Relaxed structures: Pm-3m FeNi3(110) on P42/nmc ZrO2(100)

1 cell of FeNi3(110) on 1 of ZrO2(100), with [001] along [010]; the film is strained by +4.9% and +2.6% in the plane and −4.2% along its normal. The learned potential PET-MAD placed the film on the substrate, for up to three pairs of terminations. DFT then relaxed up to 6 Å on each side of the interface, with the rest of the substrate held and the rest of the film rigid, and the same atoms of each slab alone.

The interface (5 Fe, 15 Ni, 22 O and 11 Zr atoms), relaxed in r2SCAN+rVV10:
53
Lattice="3.5958 0 0 0 5.2012 0 0 0 44.8" pbc="T T F"
O 1.797 0.977 7.097
O 1.797 3.428 7.152
Zr 0 2.107 7.437
Zr 1.799 4.759 8.702
O 0.001 0.749 8.956
O 3.594 3.389 8.989
O 1.795 4.185 10.766
O 1.799 1.598 10.921
Zr 0.003 2.546 10.924
Zr 1.798 0 12.608
O 0 1.041 12.608
O 0 3.642 12.608
O 1.798 1.559 14.406
Zr 0 2.601 14.406
O 1.798 4.16 14.406
Zr 1.798 0 16.204
O 0 1.041 16.204
O 0 3.642 16.204
O 1.798 1.559 18.002
Zr 0 2.601 18.002
O 1.798 4.16 18.002
Zr 1.798 0 19.8
O 0 1.041 19.8
O 0 3.642 19.8
O 1.799 1.562 21.588
Zr 0.001 2.59 21.57
O 1.798 4.165 21.593
O 0.001 1.04 23.388
O 0 3.659 23.376
Zr 1.799 5.138 23.451
O 1.799 1.42 25.13
Zr 0.002 2.488 25.08
O 1.797 3.978 25.189
Ni 1.803 1.589 27.112
Fe 1.802 4.275 27.07
Ni 0.004 2.95 28.126
Ni 0.005 0.306 28.194
Fe 1.803 1.634 29.409
Ni 1.803 4.217 29.425
Ni 0.005 0.321 30.64
Ni 0.005 2.93 30.628
Ni 1.803 1.636 31.848
Fe 1.803 4.233 31.843
Ni 0.006 0.338 33.075
Ni 0.006 2.939 33.075
Fe 1.804 1.638 34.262
Ni 1.804 4.239 34.262
Ni 0.006 0.338 35.45
Ni 0.006 2.939 35.45
Ni 1.804 1.638 36.637
Fe 1.804 4.239 36.637
Ni 0.006 0.338 37.825
Ni 0.006 2.939 37.825

The strained slab of Pm-3m FeNi3(110) alone (5 Fe and 15 Ni atoms), relaxed in r2SCAN+rVV10:
20
Lattice="3.5958 0 0 0 5.2012 0 0 0 24" pbc="T T F"
Fe 1.806 4.241 6.633
Ni 1.806 1.641 6.667
Ni 0.008 0.325 7.679
Ni 0.008 2.957 7.679
Ni 1.806 4.241 8.948
Fe 1.806 1.641 8.955
Ni 0.008 0.337 10.158
Ni 0.008 2.944 10.158
Ni 1.806 1.641 11.37
Fe 1.806 4.241 11.37
Ni 0.008 0.341 12.594
Ni 0.008 2.941 12.594
Fe 1.806 1.641 13.781
Ni 1.806 4.241 13.781
Ni 0.008 0.341 14.969
Ni 0.008 2.941 14.969
Ni 1.806 1.641 16.157
Fe 1.806 4.241 16.157
Ni 0.008 0.341 17.344
Ni 0.008 2.941 17.344

The interface (5 Fe, 15 Ni, 22 O and 11 Zr atoms), relaxed in r2SCAN+rVV10:
53
Lattice="3.5958 0 0 0 5.2012 0 0 0 44.8" pbc="T T F"
O 1.797 0.977 7.076
O 1.797 3.428 7.131
Zr 0 2.107 7.415
Zr 1.799 4.759 8.681
O 0.001 0.749 8.935
O 3.594 3.389 8.968
O 1.795 4.185 10.745
O 1.799 1.598 10.899
Zr 0.003 2.546 10.902
Zr 1.798 0 12.587
O 0 1.041 12.587
O 0 3.642 12.587
O 1.798 1.559 14.385
Zr 0 2.601 14.385
O 1.798 4.16 14.385
Zr 1.798 0 16.183
O 0 1.041 16.183
O 0 3.642 16.183
O 1.798 1.559 17.981
Zr 0 2.601 17.981
O 1.798 4.16 17.981
Zr 1.798 0 19.779
O 0 1.041 19.779
O 0 3.642 19.779
Zr 0 2.577 21.53
O 1.798 1.563 21.557
O 1.798 4.163 21.573
O 0 3.638 23.345
O 0 1.017 23.381
Zr 1.798 5.081 23.464
Zr 0 2.456 25.032
O 1.798 1.308 25.148
O 1.798 3.85 25.145
Ni 1.799 1.264 27.076
Ni 1.799 3.901 27.055
Fe 0.001 2.582 28.163
Ni 0.001 5.178 28.23
Ni 1.799 1.283 29.429
Ni 1.799 3.869 29.425
Ni 0.001 2.576 30.641
Fe 0.001 5.177 30.617
Ni 1.799 3.875 31.849
Ni 1.799 1.278 31.851
Fe 0.002 2.577 33.076
Ni 0.002 5.177 33.076
Ni 1.799 1.276 34.263
Ni 1.799 3.877 34.263
Ni 0.002 2.577 35.451
Fe 0.002 5.177 35.451
Ni 1.799 1.276 36.638
Ni 1.799 3.877 36.638
Fe 0.002 2.577 37.826
Ni 0.002 5.177 37.826

The strained slab of Pm-3m FeNi3(110) alone (5 Fe and 15 Ni atoms), relaxed in r2SCAN+rVV10:
20
Lattice="3.5958 0 0 0 5.2012 0 0 0 24" pbc="T T F"
Ni 1.8 1.297 6.64
Ni 1.8 3.854 6.64
Fe 0.002 2.576 7.705
Ni 0.002 5.176 7.739
Ni 1.8 1.27 8.972
Ni 1.8 3.881 8.972
Ni 0.002 2.576 10.173
Fe 0.002 5.176 10.161
Ni 1.8 1.274 11.376
Ni 1.8 3.877 11.376
Fe 0.002 2.576 12.594
Ni 0.002 5.177 12.594
Ni 1.8 1.276 13.781
Ni 1.8 3.876 13.781
Ni 0.002 2.576 14.969
Fe 0.002 5.177 14.969
Ni 1.8 1.276 16.157
Ni 1.8 3.876 16.157
Fe 0.002 2.576 17.344
Ni 0.002 5.177 17.344
